Relaxed structures from a DFT study of Ru at the Σ5 (310)[001] symmetric tilt grain boundary in fcc Cu

They can include metastable forms and reference structures, such as a clean host or a free molecule. Learned potentials proposed many of the starting structures, and made any amorphous part.

A slab (Cu159Ru, net moment 1.6 μB), relaxed in r2SCAN with the first 24 atoms held:
160
Lattice="7.1513 5.6536 0 -7.1513 5.6536 0 0 0 35.08" pbc="T T F"
Cu -0.896 1.426 16.55
Cu -4.472 7.081 16.55
Cu -0.896 7.08 16.55
Cu 2.679 7.08 16.55
Cu -2.684 3.153 16.962
Cu 0.891 3.153 16.962
Cu -2.684 8.807 16.962
Cu 0.891 8.807 16.962
Cu 0.891 0.918 18.105
Cu -4.472 4.739 18.09
Cu -0.896 4.739 18.09
Cu 2.679 4.74 18.09
Cu -2.684 6.572 18.105
Cu 0.891 6.572 18.105
Cu 4.467 6.572 18.105
Cu -0.896 10.393 18.09
Cu -2.684 3.146 19.253
Cu 0.891 3.147 19.253
Cu -2.684 8.8 19.253
Cu 0.891 8.8 19.253
Cu -0.896 1.416 19.671
Cu -4.472 7.071 19.671
Cu -0.896 7.07 19.671
Cu 2.679 7.07 19.671
Cu -4.487 4.844 6.458
Cu -0.871 4.847 6.457
Cu 2.671 4.869 6.489
Cu -0.877 10.522 6.49
Ru -2.681 6.566 6.939
Cu 0.908 0.868 6.986
Cu 0.887 6.523 6.987
Cu 4.473 6.514 6.998
Cu -0.889 2.549 7.473
Cu 2.638 2.581 7.462
Cu -0.846 8.234 7.461
Cu 2.684 8.203 7.473
Cu -2.678 4.221 7.994
Cu 0.882 4.238 8.024
Cu 4.473 4.209 7.992
Cu 0.911 9.89 8.024
Cu -4.472 5.975 8.646
Cu -0.888 5.976 8.646
Cu 2.684 5.976 8.629
Cu 6.261 5.975 8.629
Cu 0.888 2.025 9.193
Cu -2.681 7.69 9.206
Cu 0.904 7.678 9.193
Cu 4.474 7.673 9.191
Cu 2.681 3.712 9.75
Cu -0.89 9.363 9.748
Cu -4.463 3.701 9.75
Cu -0.898 3.703 9.751
Cu -6.259 5.391 10.317
Cu -2.682 5.393 10.309
Cu 0.898 5.393 10.317
Cu 4.472 5.385 10.306
Cu -0.894 1.431 10.885
Cu -4.472 7.092 10.889
Cu -0.89 7.091 10.888
Cu 2.687 7.084 10.884
Cu -2.681 3.132 11.452
Cu 0.892 3.133 11.454
Cu -2.682 8.785 11.459
Cu 0.896 8.785 11.453
Cu -4.468 4.826 12.014
Cu -0.895 4.827 12.014
Cu 2.686 4.825 12.02
Cu -0.897 10.478 12.019
Cu 0.894 0.862 12.579
Cu -2.682 6.515 12.578
Cu 0.895 6.516 12.579
Cu 4.47 6.515 12.578
Cu -0.895 2.562 13.144
Cu 2.681 2.562 13.146
Cu -0.893 8.216 13.145
Cu 2.683 8.216 13.144
Cu -2.683 4.26 13.718
Cu 0.892 4.262 13.718
Cu 4.469 4.261 13.724
Cu 0.894 9.915 13.717
Cu -4.471 5.953 14.284
Cu -0.896 5.954 14.284
Cu 2.68 5.953 14.284
Cu 6.256 5.953 14.284
Cu 0.891 1.977 14.825
Cu -2.683 7.631 14.824
Cu 0.893 7.63 14.824
Cu 4.468 7.63 14.825
Cu -4.472 3.718 15.404
Cu -0.897 3.718 15.404
Cu 2.678 3.717 15.405
Cu -0.894 9.371 15.405
Cu -6.259 5.379 16.006
Cu -2.684 5.379 16.006
Cu 0.892 5.379 16.006
Cu 4.468 5.379 16.007
Cu -6.26 5.373 20.2
Cu -2.685 5.373 20.2
Cu 0.891 5.373 20.2
Cu 4.467 5.373 20.2
Cu -4.472 3.713 20.801
Cu -0.897 3.713 20.801
Cu 2.679 3.713 20.801
Cu -0.897 9.367 20.802
Cu 0.892 1.97 21.392
Cu -2.683 7.624 21.393
Cu 0.892 7.624 21.393
Cu 4.468 7.623 21.392
Cu -4.47 5.944 21.932
Cu -0.894 5.944 21.932
Cu 2.681 5.945 21.932
Cu 6.257 5.945 21.932
Cu -2.682 4.255 22.488
Cu 0.893 4.255 22.488
Cu 4.469 4.256 22.488
Cu 0.894 9.909 22.488
Cu -0.894 2.56 23.066
Cu 2.682 2.56 23.066
Cu -0.894 8.213 23.066
Cu 2.682 8.214 23.066
Cu 0.893 0.86 23.636
Cu -2.682 6.513 23.637
Cu 0.893 6.513 23.637
Cu 4.469 6.513 23.636
Cu -4.47 4.822 24.196
Cu -0.895 4.822 24.196
Cu 2.681 4.822 24.195
Cu -0.894 10.476 24.195
Cu -2.682 3.127 24.762
Cu 0.893 3.127 24.762
Cu -2.682 8.781 24.762
Cu 0.893 8.781 24.762
Cu -0.894 1.441 25.332
Cu -4.469 7.095 25.332
Cu -0.894 7.095 25.332
Cu 2.682 7.095 25.332
Cu -6.257 5.412 25.892
Cu -2.682 5.412 25.892
Cu 0.894 5.412 25.892
Cu 4.47 5.412 25.892
Cu -4.468 3.712 26.442
Cu -0.893 3.713 26.442
Cu 2.683 3.713 26.442
Cu -0.892 9.366 26.442
Cu 0.896 1.958 27.066
Cu -2.679 7.612 27.066
Cu 0.896 7.612 27.067
Cu 4.472 7.612 27.067
Cu -4.468 5.945 27.606
Cu -0.893 5.945 27.607
Cu 2.683 5.945 27.606
Cu 6.259 5.945 27.606
Cu -2.68 4.257 28.079
Cu 0.896 4.257 28.079
Cu 4.472 4.257 28.079
Cu 0.896 9.91 28.079
Cu -0.892 2.604 28.581
Cu 2.684 2.604 28.58
Cu -0.892 8.257 28.58
Cu 2.684 8.257 28.581
